Relaxed structures: P4/nmm SnO(001) on Fm-3m Ar(100)

1 cell of SnO(001) on 1 of Ar(100), with [010] along [011]; the film is strained by −3.6% and −3.6% in the plane and +3.2% along its normal. The learned potential PET-MAD placed the film on the substrate, for up to three pairs of terminations. DFT then relaxed up to 6 Å on each side of the interface, with the rest of the substrate held and the rest of the film rigid, and the same atoms of each slab alone.

The interface (7 Ar, 10 O and 10 Sn atoms), relaxed in r2SCAN+rVV10:
27
Lattice="3.6603 0 0 0 3.6603 0 0 0 56" pbc="T T F"
Ar 3.604 3.652 6.968
Ar 1.801 1.823 9.707
Ar 0 0 12.435
Ar 1.83 1.83 15.023
Ar 0 0 17.612
Ar 1.817 1.757 20.295
Ar 3.636 3.534 22.994
Sn 1.776 1.615 26.605
O 3.606 1.615 27.806
O 1.776 3.445 27.806
Sn 3.606 3.445 29.003
Sn 1.777 1.611 31.553
O 3.607 1.611 32.749
O 1.777 3.44 32.749
Sn 3.607 3.441 33.946
Sn 1.777 1.611 36.475
O 3.607 1.611 37.671
O 1.777 3.44 37.671
Sn 3.607 3.441 38.868
Sn 1.777 1.611 41.397
O 3.607 1.611 42.593
O 1.777 3.44 42.593
Sn 3.607 3.441 43.79
Sn 1.771 1.616 46.452
O 3.599 1.616 47.645
O 1.769 3.446 47.647
Sn 3.6 3.445 48.856

The strained slab of P4/nmm SnO(001) alone (10 O and 10 Sn atoms), relaxed in r2SCAN+rVV10:
20
Lattice="3.6603 0 0 0 3.6603 0 0 0 35.84" pbc="T T F"
Sn 1.774 1.606 6.753
O 3.604 1.605 7.955
O 1.774 3.436 7.955
Sn 3.604 3.435 9.152
Sn 1.778 1.602 11.852
O 3.609 1.603 13.047
O 1.778 3.432 13.047
Sn 3.609 3.432 14.245
Sn 1.778 1.602 16.774
O 3.609 1.603 17.97
O 1.778 3.432 17.97
Sn 3.609 3.432 19.167
Sn 1.778 1.602 21.696
O 3.609 1.603 22.892
O 1.778 3.432 22.892
Sn 3.609 3.432 24.089
Sn 1.772 1.607 26.751
O 3.601 1.607 27.944
O 1.771 3.437 27.946
Sn 3.602 3.436 29.155
